Relaxed structures from a DFT study of S at the Σ13 (510)[001] symmetric tilt grain boundary in fcc Cu

They can include metastable forms and reference structures, such as a clean host or a free molecule. Learned potentials proposed many of the starting structures, and made any amorphous part.

A slab (204 Cu and 1 S atoms), relaxed in r2SCAN with the first 36 atoms held:
205
Lattice="10.727 0 0 0 9.1162 0 0 0 36.42" pbc="T T F"
Cu 0.897 6.409 17.013
Cu 4.473 6.409 17.013
Cu 8.048 6.409 17.013
Cu 2.685 8.138 17.146
Cu 6.261 8.138 17.146
Cu 9.836 8.138 17.146
Cu 0.897 0.931 17.391
Cu 4.473 0.931 17.391
Cu 8.048 0.931 17.391
Cu 2.685 2.721 17.74
Cu 6.261 2.721 17.74
Cu 9.836 2.721 17.74
Cu 2.685 0.624 18.911
Cu 6.261 0.624 18.911
Cu 9.836 0.624 18.911
Cu 0.897 4.307 18.859
Cu 4.473 4.307 18.859
Cu 8.048 4.307 18.859
Cu 2.685 6.146 18.915
Cu 6.261 6.146 18.915
Cu 9.836 6.146 18.915
Cu 0.897 7.982 18.912
Cu 4.473 7.982 18.912
Cu 8.048 7.982 18.912
Cu 2.685 2.747 20.052
Cu 6.261 2.747 20.052
Cu 9.836 2.747 20.052
Cu 0.897 0.942 20.418
Cu 4.473 0.942 20.418
Cu 8.048 0.942 20.418
Cu 2.685 8.139 20.676
Cu 6.261 8.139 20.676
Cu 9.836 8.139 20.676
Cu 0.897 6.412 20.809
Cu 4.473 6.412 20.809
Cu 8.048 6.412 20.809
S 9.851 6.907 6.191
Cu 0.824 8.638 6.45
Cu 8.139 8.638 6.449
Cu 4.48 8.674 6.485
Cu 2.647 1.212 6.786
Cu 6.313 1.212 6.785
Cu 9.843 1.338 6.795
Cu 4.48 2.937 7.103
Cu 0.933 2.992 7.111
Cu 8.027 2.993 7.109
Cu 9.845 4.731 7.315
Cu 2.727 4.704 7.433
Cu 6.233 4.705 7.431
Cu 0.933 6.443 7.678
Cu 8.03 6.446 7.679
Cu 4.48 6.486 7.718
Cu 2.679 8.209 8.057
Cu 6.282 8.21 8.056
Cu 9.842 8.264 8.185
Cu 0.905 0.902 8.483
Cu 4.48 0.886 8.481
Cu 8.055 0.902 8.482
Cu 2.701 2.648 8.825
Cu 6.26 2.647 8.823
Cu 9.842 2.703 8.807
Cu 0.904 4.407 9.131
Cu 4.48 4.405 9.143
Cu 8.055 4.408 9.131
Cu 9.843 6.126 9.514
Cu 2.68 6.15 9.455
Cu 6.279 6.152 9.454
Cu 4.48 7.896 9.84
Cu 8.04 7.891 9.85
Cu 0.919 7.89 9.852
Cu 2.695 0.539 10.222
Cu 6.263 0.538 10.222
Cu 9.843 0.559 10.219
Cu 0.908 2.306 10.578
Cu 4.48 2.297 10.578
Cu 8.048 2.304 10.577
Cu 2.696 4.044 10.916
Cu 6.263 4.045 10.915
Cu 9.842 4.039 10.917
Cu 0.912 5.778 11.238
Cu 4.479 5.786 11.227
Cu 8.046 5.78 11.238
Cu 2.697 7.534 11.588
Cu 6.259 7.533 11.588
Cu 9.842 7.545 11.579
Cu 0.907 0.187 11.962
Cu 4.478 0.183 11.963
Cu 8.049 0.186 11.961
Cu 2.692 1.948 12.341
Cu 6.262 1.949 12.34
Cu 9.841 1.947 12.335
Cu 0.903 3.703 12.684
Cu 4.476 3.701 12.689
Cu 8.052 3.704 12.685
Cu 2.693 5.443 13.004
Cu 6.26 5.442 13.005
Cu 9.84 5.444 13.002
Cu 0.9 7.177 13.329
Cu 4.477 7.176 13.337
Cu 8.052 7.176 13.329
Cu 2.689 8.922 13.692
Cu 6.263 8.923 13.692
Cu 9.838 8.925 13.687
Cu 0.901 1.593 14.067
Cu 4.476 1.592 14.071
Cu 8.051 1.594 14.067
Cu 9.839 3.385 14.448
Cu 2.687 3.387 14.451
Cu 6.263 3.385 14.451
Cu 0.899 5.128 14.8
Cu 4.475 5.128 14.799
Cu 8.049 5.127 14.799
Cu 2.685 6.801 15.112
Cu 6.263 6.802 15.112
Cu 9.838 6.802 15.11
Cu 0.898 8.53 15.425
Cu 4.474 8.53 15.428
Cu 8.05 8.53 15.425
Cu 2.685 1.221 15.747
Cu 6.262 1.22 15.747
Cu 9.838 1.22 15.746
Cu 0.897 3.087 16.154
Cu 4.473 3.087 16.152
Cu 8.05 3.087 16.153
Cu 2.685 4.819 16.667
Cu 6.26 4.82 16.668
Cu 9.835 4.819 16.665
Cu 2.685 4.825 21.164
Cu 6.261 4.825 21.164
Cu 9.835 4.825 21.164
Cu 0.898 3.093 21.658
Cu 4.474 3.093 21.657
Cu 8.049 3.093 21.658
Cu 2.685 1.238 22.054
Cu 6.261 1.238 22.055
Cu 9.836 1.237 22.054
Cu 0.898 8.541 22.383
Cu 4.473 8.541 22.383
Cu 8.049 8.541 22.383
Cu 2.685 6.807 22.714
Cu 6.26 6.807 22.714
Cu 9.836 6.806 22.713
Cu 0.897 5.13 23.021
Cu 4.473 5.13 23.021
Cu 8.048 5.13 23.022
Cu 2.686 3.392 23.364
Cu 6.261 3.392 23.365
Cu 9.837 3.392 23.365
Cu 0.898 1.601 23.741
Cu 4.474 1.602 23.741
Cu 8.05 1.601 23.742
Cu 2.687 8.937 24.112
Cu 6.262 8.937 24.112
Cu 9.838 8.937 24.112
Cu 0.899 7.186 24.48
Cu 4.475 7.186 24.48
Cu 8.051 7.186 24.48
Cu 2.688 5.441 24.822
Cu 6.263 5.441 24.822
Cu 9.839 5.441 24.822
Cu 0.9 3.707 25.139
Cu 4.476 3.707 25.139
Cu 8.052 3.707 25.139
Cu 2.688 1.966 25.476
Cu 6.264 1.966 25.476
Cu 9.84 1.966 25.476
Cu 0.9 0.204 25.846
Cu 4.476 0.204 25.845
Cu 8.051 0.203 25.846
Cu 2.689 7.545 26.219
Cu 6.264 7.544 26.219
Cu 9.84 7.545 26.219
Cu 0.901 5.792 26.582
Cu 4.476 5.792 26.583
Cu 8.051 5.792 26.582
Cu 2.688 4.057 26.928
Cu 6.263 4.057 26.928
Cu 9.84 4.057 26.928
Cu 0.901 2.325 27.253
Cu 4.476 2.325 27.253
Cu 8.052 2.325 27.253
Cu 2.688 0.57 27.579
Cu 6.263 0.57 27.579
Cu 9.839 0.57 27.579
Cu 0.9 7.915 27.935
Cu 4.475 7.915 27.934
Cu 8.051 7.915 27.935
Cu 2.687 6.1 28.363
Cu 6.262 6.1 28.363
Cu 9.838 6.1 28.363
Cu 0.9 4.377 28.7
Cu 4.475 4.377 28.7
Cu 8.05 4.377 28.699
Cu 2.688 2.634 28.969
Cu 6.263 2.634 28.969
Cu 9.839 2.634 28.968
Cu 0.9 0.898 29.286
Cu 4.476 0.898 29.287
Cu 8.051 0.897 29.286
Cu 2.688 8.278 29.613
Cu 6.263 8.278 29.613
Cu 9.839 8.278 29.613
Cu 0.9 6.572 29.937
Cu 4.475 6.571 29.937
Cu 8.05 6.572 29.937

A slab (204 Cu and 1 S atoms), relaxed in r2SCAN with the first 36 atoms held:
205
Lattice="10.727 0 0 0 9.1162 0 0 0 36.42" pbc="T T F"
Cu 0.897 6.409 17.013
Cu 4.473 6.409 17.013
Cu 8.048 6.409 17.013
Cu 2.685 8.138 17.146
Cu 6.261 8.138 17.146
Cu 9.836 8.138 17.146
Cu 0.897 0.931 17.391
Cu 4.473 0.931 17.391
Cu 8.048 0.931 17.391
Cu 2.685 2.721 17.74
Cu 6.261 2.721 17.74
Cu 9.836 2.721 17.74
Cu 2.685 0.624 18.911
Cu 6.261 0.624 18.911
Cu 9.836 0.624 18.911
Cu 0.897 4.307 18.859
Cu 4.473 4.307 18.859
Cu 8.048 4.307 18.859
Cu 2.685 6.146 18.915
Cu 6.261 6.146 18.915
Cu 9.836 6.146 18.915
Cu 0.897 7.982 18.912
Cu 4.473 7.982 18.912
Cu 8.048 7.982 18.912
Cu 2.685 2.747 20.052
Cu 6.261 2.747 20.052
Cu 9.836 2.747 20.052
Cu 0.897 0.942 20.418
Cu 4.473 0.942 20.418
Cu 8.048 0.942 20.418
Cu 2.685 8.139 20.676
Cu 6.261 8.139 20.676
Cu 9.836 8.139 20.676
Cu 0.897 6.412 20.809
Cu 4.473 6.412 20.809
Cu 8.048 6.412 20.809
S 0.906 1.463 5.377
Cu 0.904 8.606 6.455
Cu 4.519 8.632 6.495
Cu 8.018 8.633 6.496
Cu 2.746 1.266 6.697
Cu 9.792 1.265 6.697
Cu 6.268 1.252 6.803
Cu 0.906 3.049 7.018
Cu 4.505 3.004 7.127
Cu 8.031 3.004 7.127
Cu 2.712 4.748 7.442
Cu 6.268 4.738 7.444
Cu 9.824 4.747 7.442
Cu 0.905 6.481 7.718
Cu 4.49 6.477 7.734
Cu 8.046 6.477 7.733
Cu 2.696 8.205 8.068
Cu 6.268 8.208 8.1
Cu 9.84 8.205 8.069
Cu 0.905 0.894 8.502
Cu 4.455 0.904 8.463
Cu 8.081 0.905 8.463
Cu 2.684 2.653 8.8
Cu 6.268 2.656 8.837
Cu 9.852 2.653 8.799
Cu 0.904 4.391 9.109
Cu 4.482 4.413 9.153
Cu 8.055 4.412 9.153
Cu 2.694 6.15 9.485
Cu 6.269 6.15 9.497
Cu 9.841 6.15 9.486
Cu 0.904 7.895 9.826
Cu 4.479 7.902 9.852
Cu 8.057 7.902 9.851
Cu 2.693 0.543 10.21
Cu 6.268 0.545 10.209
Cu 9.842 0.543 10.209
Cu 0.904 2.306 10.568
Cu 4.474 2.301 10.577
Cu 8.06 2.301 10.577
Cu 2.691 4.044 10.911
Cu 6.268 4.044 10.922
Cu 9.845 4.044 10.91
Cu 0.904 5.782 11.227
Cu 4.476 5.786 11.25
Cu 8.058 5.785 11.25
Cu 2.687 7.54 11.583
Cu 6.267 7.54 11.591
Cu 9.847 7.54 11.582
Cu 0.902 0.184 11.95
Cu 4.476 0.188 11.957
Cu 8.056 0.189 11.957
Cu 2.687 1.948 12.333
Cu 6.266 1.946 12.337
Cu 9.844 1.948 12.333
Cu 0.902 3.704 12.678
Cu 4.475 3.701 12.686
Cu 8.055 3.701 12.686
Cu 2.686 5.444 13.008
Cu 6.265 5.444 13.01
Cu 9.844 5.443 13.009
Cu 0.901 7.177 13.333
Cu 4.473 7.18 13.333
Cu 8.056 7.18 13.334
Cu 2.685 8.925 13.688
Cu 6.263 8.925 13.686
Cu 9.842 8.924 13.688
Cu 0.9 1.591 14.063
Cu 4.474 1.592 14.067
Cu 8.053 1.592 14.068
Cu 2.687 3.384 14.447
Cu 6.263 3.385 14.447
Cu 9.84 3.384 14.447
Cu 0.9 5.126 14.799
Cu 4.474 5.128 14.8
Cu 8.052 5.128 14.8
Cu 2.687 6.803 15.113
Cu 6.262 6.804 15.11
Cu 9.839 6.803 15.113
Cu 0.898 8.531 15.426
Cu 4.474 8.532 15.425
Cu 8.05 8.533 15.425
Cu 2.686 1.22 15.746
Cu 6.262 1.22 15.745
Cu 9.838 1.22 15.747
Cu 0.898 3.084 16.15
Cu 4.474 3.086 16.151
Cu 8.05 3.086 16.151
Cu 2.684 4.819 16.666
Cu 6.261 4.819 16.667
Cu 9.837 4.819 16.667
Cu 2.685 4.825 21.163
Cu 6.26 4.825 21.165
Cu 9.836 4.825 21.164
Cu 0.898 3.094 21.657
Cu 4.474 3.093 21.659
Cu 8.049 3.093 21.659
Cu 2.685 1.238 22.055
Cu 6.261 1.238 22.055
Cu 9.836 1.238 22.055
Cu 0.898 8.541 22.383
Cu 4.473 8.541 22.383
Cu 8.049 8.541 22.384
Cu 2.685 6.807 22.714
Cu 6.26 6.807 22.715
Cu 9.836 6.807 22.714
Cu 0.897 5.13 23.021
Cu 4.473 5.13 23.022
Cu 8.048 5.13 23.021
Cu 2.686 3.393 23.365
Cu 6.261 3.392 23.366
Cu 9.837 3.392 23.365
Cu 0.898 1.602 23.741
Cu 4.474 1.601 23.742
Cu 8.049 1.601 23.742
Cu 2.687 8.937 24.112
Cu 6.263 8.938 24.113
Cu 9.839 8.937 24.112
Cu 0.899 7.186 24.48
Cu 4.475 7.186 24.481
Cu 8.051 7.186 24.48
Cu 2.688 5.442 24.822
Cu 6.263 5.441 24.823
Cu 9.839 5.442 24.822
Cu 0.9 3.707 25.139
Cu 4.476 3.707 25.14
Cu 8.052 3.707 25.14
Cu 2.689 1.966 25.476
Cu 6.264 1.966 25.478
Cu 9.84 1.966 25.476
Cu 0.9 0.204 25.846
Cu 4.476 0.204 25.846
Cu 8.052 0.204 25.846
Cu 2.689 7.545 26.22
Cu 6.265 7.545 26.22
Cu 9.84 7.545 26.22
Cu 0.901 5.792 26.583
Cu 4.476 5.792 26.584
Cu 8.052 5.792 26.584
Cu 2.688 4.057 26.928
Cu 6.264 4.057 26.929
Cu 9.839 4.057 26.928
Cu 0.901 2.326 27.253
Cu 4.476 2.326 27.254
Cu 8.052 2.325 27.254
Cu 2.688 0.57 27.58
Cu 6.264 0.57 27.58
Cu 9.84 0.57 27.58
Cu 0.9 7.915 27.935
Cu 4.476 7.915 27.935
Cu 8.052 7.916 27.935
Cu 2.687 6.1 28.363
Cu 6.263 6.1 28.364
Cu 9.839 6.101 28.363
Cu 0.9 4.377 28.7
Cu 4.476 4.377 28.701
Cu 8.051 4.377 28.701
Cu 2.688 2.634 28.97
Cu 6.264 2.634 28.97
Cu 9.839 2.634 28.97
Cu 0.9 0.898 29.287
Cu 4.476 0.898 29.287
Cu 8.052 0.898 29.288
Cu 2.688 8.278 29.614
Cu 6.263 8.278 29.615
Cu 9.839 8.278 29.614
Cu 0.899 6.572 29.938
Cu 4.475 6.572 29.938
Cu 8.051 6.572 29.938

A slab (204 Cu and 1 S atoms), relaxed in r2SCAN with the first 36 atoms held:
205
Lattice="10.727 0 0 0 9.1162 0 0 0 36.42" pbc="T T F"
Cu 0.897 6.409 17.013
Cu 4.473 6.409 17.013
Cu 8.048 6.409 17.013
Cu 2.685 8.138 17.146
Cu 6.261 8.138 17.146
Cu 9.836 8.138 17.146
Cu 0.897 0.931 17.391
Cu 4.473 0.931 17.391
Cu 8.048 0.931 17.391
Cu 2.685 2.721 17.74
Cu 6.261 2.721 17.74
Cu 9.836 2.721 17.74
Cu 2.685 0.624 18.911
Cu 6.261 0.624 18.911
Cu 9.836 0.624 18.911
Cu 0.897 4.307 18.859
Cu 4.473 4.307 18.859
Cu 8.048 4.307 18.859
Cu 2.685 6.146 18.915
Cu 6.261 6.146 18.915
Cu 9.836 6.146 18.915
Cu 0.897 7.982 18.912
Cu 4.473 7.982 18.912
Cu 8.048 7.982 18.912
Cu 2.685 2.747 20.052
Cu 6.261 2.747 20.052
Cu 9.836 2.747 20.052
Cu 0.897 0.942 20.418
Cu 4.473 0.942 20.418
Cu 8.048 0.942 20.418
Cu 2.685 8.139 20.676
Cu 6.261 8.139 20.676
Cu 9.836 8.139 20.676
Cu 0.897 6.412 20.809
Cu 4.473 6.412 20.809
Cu 8.048 6.412 20.809
Cu 0.903 8.667 6.487
Cu 4.479 8.667 6.487
Cu 8.055 8.667 6.487
Cu 2.691 1.254 6.797
Cu 6.267 1.254 6.797
Cu 9.843 1.254 6.797
Cu 0.904 2.987 7.112
Cu 4.479 2.987 7.112
Cu 8.055 2.987 7.112
Cu 2.691 4.728 7.43
Cu 6.267 4.728 7.43
Cu 9.843 4.728 7.429
Cu 0.903 6.477 7.715
Cu 4.479 6.477 7.716
Cu 8.055 6.477 7.715
Cu 2.691 8.204 8.065
Cu 6.267 8.204 8.065
Cu 9.842 8.204 8.065
Cu 0.904 0.899 8.486
Cu 4.479 0.899 8.486
Cu 8.055 0.899 8.486
Cu 2.691 2.661 8.824
Cu 6.267 2.662 8.823
Cu 9.843 2.661 8.823
Cu 0.904 4.414 9.139
Cu 4.48 4.414 9.139
Cu 8.056 4.414 9.139
Cu 2.692 6.15 9.475
Cu 6.268 6.15 9.475
Cu 9.843 6.15 9.475
Cu 0.904 7.896 9.841
Cu 4.479 7.897 9.842
Cu 8.055 7.896 9.841
Cu 2.692 0.539 10.216
Cu 6.268 0.539 10.216
Cu 9.843 0.538 10.216
Cu 0.903 2.304 10.576
Cu 4.479 2.304 10.576
Cu 8.055 2.304 10.575
Cu 2.692 4.048 10.915
Cu 6.268 4.048 10.915
Cu 9.843 4.048 10.915
Cu 0.903 5.785 11.242
Cu 4.479 5.785 11.242
Cu 8.055 5.785 11.241
Cu 2.691 7.535 11.584
Cu 6.267 7.535 11.583
Cu 9.842 7.535 11.583
Cu 0.903 0.185 11.957
Cu 4.477 0.185 11.957
Cu 8.053 0.185 11.958
Cu 2.689 1.948 12.334
Cu 6.265 1.948 12.335
Cu 9.841 1.948 12.334
Cu 0.901 3.702 12.685
Cu 4.477 3.702 12.685
Cu 8.053 3.702 12.686
Cu 2.689 5.443 13.008
Cu 6.264 5.443 13.008
Cu 9.84 5.443 13.008
Cu 0.9 7.179 13.334
Cu 4.476 7.179 13.334
Cu 8.052 7.179 13.334
Cu 2.688 8.923 13.688
Cu 6.263 8.923 13.688
Cu 9.84 8.923 13.688
Cu 0.9 1.592 14.066
Cu 4.476 1.591 14.066
Cu 8.051 1.591 14.067
Cu 2.687 3.385 14.449
Cu 6.263 3.385 14.449
Cu 9.839 3.384 14.448
Cu 0.899 5.127 14.8
Cu 4.475 5.127 14.801
Cu 8.051 5.127 14.8
Cu 2.686 6.803 15.112
Cu 6.262 6.803 15.112
Cu 9.838 6.803 15.112
Cu 0.898 8.53 15.428
Cu 4.474 8.531 15.428
Cu 8.05 8.531 15.427
Cu 2.686 1.22 15.746
Cu 6.261 1.22 15.746
Cu 9.838 1.22 15.746
Cu 0.898 3.086 16.152
Cu 4.473 3.085 16.152
Cu 8.049 3.086 16.152
Cu 2.685 4.819 16.666
Cu 6.259 4.819 16.667
Cu 9.836 4.819 16.667
Cu 2.685 4.824 21.167
Cu 6.259 4.825 21.165
Cu 9.836 4.825 21.165
Cu 0.899 3.091 21.66
Cu 4.472 3.091 21.66
Cu 8.049 3.091 21.66
Cu 2.685 1.237 22.056
Cu 6.259 1.236 22.055
Cu 9.838 1.237 22.054
Cu 0.899 8.541 22.381
Cu 4.472 8.541 22.381
Cu 8.049 8.543 22.386
Cu 2.686 6.806 22.714
Cu 6.258 6.808 22.712
Cu 9.838 6.808 22.712
Cu 0.9 5.13 23.02
Cu 4.47 5.13 23.021
Cu 8.049 5.131 23.019
Cu 2.686 3.391 23.373
Cu 6.26 3.389 23.364
Cu 9.84 3.389 23.364
Cu 0.902 1.597 23.745
Cu 4.47 1.597 23.745
Cu 8.05 1.596 23.741
Cu 2.687 8.937 24.117
Cu 6.26 8.937 24.118
Cu 9.841 8.938 24.117
Cu 0.904 7.19 24.479
Cu 4.471 7.189 24.479
Cu 8.051 7.189 24.474
Cu 2.688 5.439 24.832
Cu 6.26 5.443 24.814
Cu 9.843 5.443 24.814
Cu 0.902 3.703 25.139
Cu 4.474 3.704 25.139
Cu 8.051 3.703 25.129
Cu 2.689 1.966 25.489
Cu 6.259 1.959 25.475
Cu 9.845 1.959 25.475
Cu 0.901 0.202 25.859
Cu 4.475 0.201 25.858
Cu 8.052 0.203 25.856
Cu 2.688 7.542 26.231
Cu 6.259 7.547 26.215
Cu 9.847 7.547 26.215
Cu 0.903 5.793 26.574
Cu 4.474 5.794 26.574
Cu 8.053 5.793 26.56
Cu 6.266 4.053 26.908
Cu 9.838 4.052 26.907
Cu 2.688 4.044 26.956
Cu 8.053 2.313 27.234
Cu 0.91 2.315 27.267
Cu 4.468 2.314 27.267
Cu 2.688 0.56 27.575
Cu 6.24 0.568 27.605
Cu 9.864 0.57 27.605
Cu 8.053 7.91 27.921
Cu 0.912 7.916 27.951
Cu 4.465 7.917 27.952
Cu 6.278 6.098 28.337
Cu 9.827 6.097 28.338
Cu 2.688 6.111 28.384
Cu 0.876 4.385 28.671
Cu 4.502 4.385 28.671
Cu 8.052 4.374 28.676
Cu 6.289 2.646 28.951
Cu 9.816 2.646 28.951
Cu 2.689 2.707 29.051
Cu 8.052 0.894 29.283
Cu 0.852 0.911 29.384
Cu 4.527 0.911 29.384
Cu 6.289 8.251 29.607
Cu 9.817 8.251 29.608
Cu 2.689 8.217 29.726
Cu 0.86 6.534 29.932
Cu 4.517 6.534 29.931
Cu 8.052 6.547 29.93
S 2.689 1.144 30.692

A slab (203 Cu and 1 S atoms), relaxed in r2SCAN with the first 36 atoms held:
204
Lattice="10.727 0 0 0 9.1162 0 0 0 36.42" pbc="T T F"
Cu 0.897 6.409 17.013
Cu 4.473 6.409 17.013
Cu 8.048 6.409 17.013
Cu 2.685 8.138 17.146
Cu 6.261 8.138 17.146
Cu 9.836 8.138 17.146
Cu 0.897 0.931 17.391
Cu 4.473 0.931 17.391
Cu 8.048 0.931 17.391
Cu 2.685 2.721 17.74
Cu 6.261 2.721 17.74
Cu 9.836 2.721 17.74
Cu 2.685 0.624 18.911
Cu 6.261 0.624 18.911
Cu 9.836 0.624 18.911
Cu 0.897 4.307 18.859
Cu 4.473 4.307 18.859
Cu 8.048 4.307 18.859
Cu 2.685 6.146 18.915
Cu 6.261 6.146 18.915
Cu 9.836 6.146 18.915
Cu 0.897 7.982 18.912
Cu 4.473 7.982 18.912
Cu 8.048 7.982 18.912
Cu 2.685 2.747 20.052
Cu 6.261 2.747 20.052
Cu 9.836 2.747 20.052
Cu 0.897 0.942 20.418
Cu 4.473 0.942 20.418
Cu 8.048 0.942 20.418
Cu 2.685 8.139 20.676
Cu 6.261 8.139 20.676
Cu 9.836 8.139 20.676
Cu 0.897 6.412 20.809
Cu 4.473 6.412 20.809
Cu 8.048 6.412 20.809
S 0.906 4.947 6.014
Cu 0.905 8.743 6.474
Cu 4.502 8.653 6.497
Cu 8.034 8.652 6.497
Cu 2.741 1.24 6.807
Cu 6.269 1.241 6.806
Cu 9.796 1.241 6.806
Cu 0.906 2.921 7.006
Cu 4.516 2.97 7.125
Cu 8.021 2.971 7.123
Cu 2.74 4.727 7.338
Cu 9.799 4.728 7.339
Cu 6.268 4.733 7.439
Cu 0.905 6.531 7.648
Cu 4.496 6.487 7.738
Cu 8.04 6.487 7.739
Cu 2.699 8.218 8.076
Cu 6.268 8.201 8.094
Cu 9.838 8.218 8.076
Cu 0.904 0.926 8.474
Cu 4.491 0.892 8.504
Cu 8.047 0.891 8.503
Cu 2.692 2.665 8.816
Cu 6.269 2.659 8.844
Cu 9.844 2.665 8.817
Cu 4.458 4.415 9.121
Cu 8.079 4.417 9.12
Cu 0.905 4.399 9.153
Cu 2.685 6.141 9.462
Cu 6.268 6.141 9.497
Cu 9.851 6.141 9.461
Cu 0.905 7.886 9.806
Cu 4.476 7.894 9.856
Cu 8.06 7.894 9.856
Cu 2.691 0.542 10.223
Cu 6.269 0.539 10.233
Cu 9.845 0.541 10.223
Cu 0.903 2.301 10.566
Cu 4.477 2.305 10.584
Cu 8.059 2.304 10.584
Cu 2.692 4.049 10.908
Cu 6.268 4.05 10.909
Cu 9.843 4.049 10.907
Cu 0.904 5.79 11.231
Cu 4.474 5.783 11.246
Cu 8.06 5.783 11.246
Cu 2.687 7.533 11.582
Cu 6.267 7.532 11.591
Cu 9.847 7.532 11.581
Cu 0.903 0.181 11.943
Cu 4.475 0.186 11.964
Cu 8.057 0.186 11.963
Cu 2.686 1.952 12.336
Cu 6.265 1.951 12.342
Cu 9.845 1.953 12.337
Cu 0.901 3.702 12.679
Cu 4.475 3.704 12.682
Cu 8.055 3.704 12.683
Cu 2.685 5.442 13.008
Cu 6.265 5.441 13.012
Cu 9.845 5.441 13.007
Cu 0.901 7.179 13.329
Cu 4.474 7.178 13.335
Cu 8.056 7.178 13.335
Cu 2.685 8.923 13.688
Cu 6.264 8.924 13.69
Cu 9.843 8.924 13.687
Cu 0.9 1.588 14.064
Cu 4.473 1.592 14.068
Cu 8.054 1.592 14.068
Cu 6.263 3.385 14.445
Cu 9.84 3.384 14.45
Cu 2.686 3.385 14.45
Cu 0.9 5.126 14.799
Cu 4.473 5.127 14.801
Cu 8.053 5.127 14.801
Cu 2.686 6.802 15.112
Cu 6.262 6.803 15.112
Cu 9.839 6.802 15.112
Cu 0.899 8.529 15.427
Cu 4.473 8.531 15.427
Cu 8.051 8.531 15.426
Cu 2.685 1.219 15.748
Cu 6.262 1.221 15.745
Cu 9.838 1.219 15.747
Cu 0.897 3.084 16.149
Cu 4.474 3.086 16.151
Cu 8.049 3.087 16.151
Cu 2.684 4.82 16.67
Cu 6.261 4.819 16.665
Cu 9.837 4.819 16.67
Cu 2.685 4.826 21.161
Cu 6.261 4.826 21.167
Cu 9.835 4.826 21.161
Cu 0.898 3.092 21.656
Cu 4.474 3.094 21.659
Cu 8.049 3.093 21.659
Cu 2.685 1.238 22.054
Cu 6.261 1.239 22.056
Cu 9.837 1.238 22.054
Cu 0.898 8.54 22.385
Cu 4.473 8.542 22.385
Cu 8.05 8.542 22.385
Cu 2.685 6.807 22.713
Cu 6.261 6.809 22.714
Cu 9.836 6.808 22.714
Cu 0.897 5.131 23.015
Cu 4.471 5.132 23.021
Cu 8.051 5.132 23.021
Cu 2.685 3.394 23.364
Cu 6.262 3.394 23.368
Cu 9.839 3.393 23.364
Cu 0.898 1.602 23.742
Cu 4.473 1.602 23.742
Cu 8.052 1.602 23.742
Cu 2.685 8.937 24.115
Cu 6.263 8.939 24.114
Cu 9.842 8.938 24.114
Cu 0.9 7.182 24.483
Cu 4.473 7.187 24.483
Cu 8.054 7.187 24.483
Cu 2.684 5.445 24.822
Cu 6.264 5.444 24.819
Cu 9.844 5.444 24.821
Cu 0.902 3.714 25.134
Cu 4.473 3.711 25.139
Cu 8.056 3.711 25.139
Cu 2.687 1.968 25.477
Cu 6.265 1.968 25.474
Cu 9.843 1.968 25.478
Cu 0.901 0.197 25.85
Cu 4.472 0.203 25.847
Cu 8.057 0.203 25.847
Cu 2.679 7.546 26.227
Cu 6.265 7.548 26.221
Cu 9.851 7.546 26.226
Cu 0.901 5.801 26.601
Cu 4.472 5.796 26.579
Cu 8.057 5.796 26.579
Cu 2.689 4.065 26.927
Cu 6.265 4.06 26.921
Cu 9.841 4.066 26.928
Cu 0.901 2.32 27.238
Cu 4.475 2.33 27.248
Cu 8.055 2.329 27.248
Cu 2.683 0.567 27.579
Cu 6.264 0.575 27.572
Cu 9.846 0.566 27.579
Cu 4.474 7.915 27.932
Cu 8.054 7.915 27.932
Cu 0.9 7.873 28
Cu 6.263 6.096 28.346
Cu 2.655 6.117 28.377
Cu 9.872 6.118 28.375
Cu 0.901 4.361 28.651
Cu 4.46 4.387 28.693
Cu 8.068 4.387 28.692
Cu 2.687 2.634 28.962
Cu 9.842 2.633 28.962
Cu 6.265 2.651 28.96
Cu 0.901 0.894 29.271
Cu 4.488 0.913 29.281
Cu 8.04 0.913 29.281
Cu 2.71 8.3 29.595
Cu 6.264 8.284 29.606
Cu 9.818 8.299 29.596
Cu 4.491 6.572 29.918
Cu 8.036 6.572 29.918
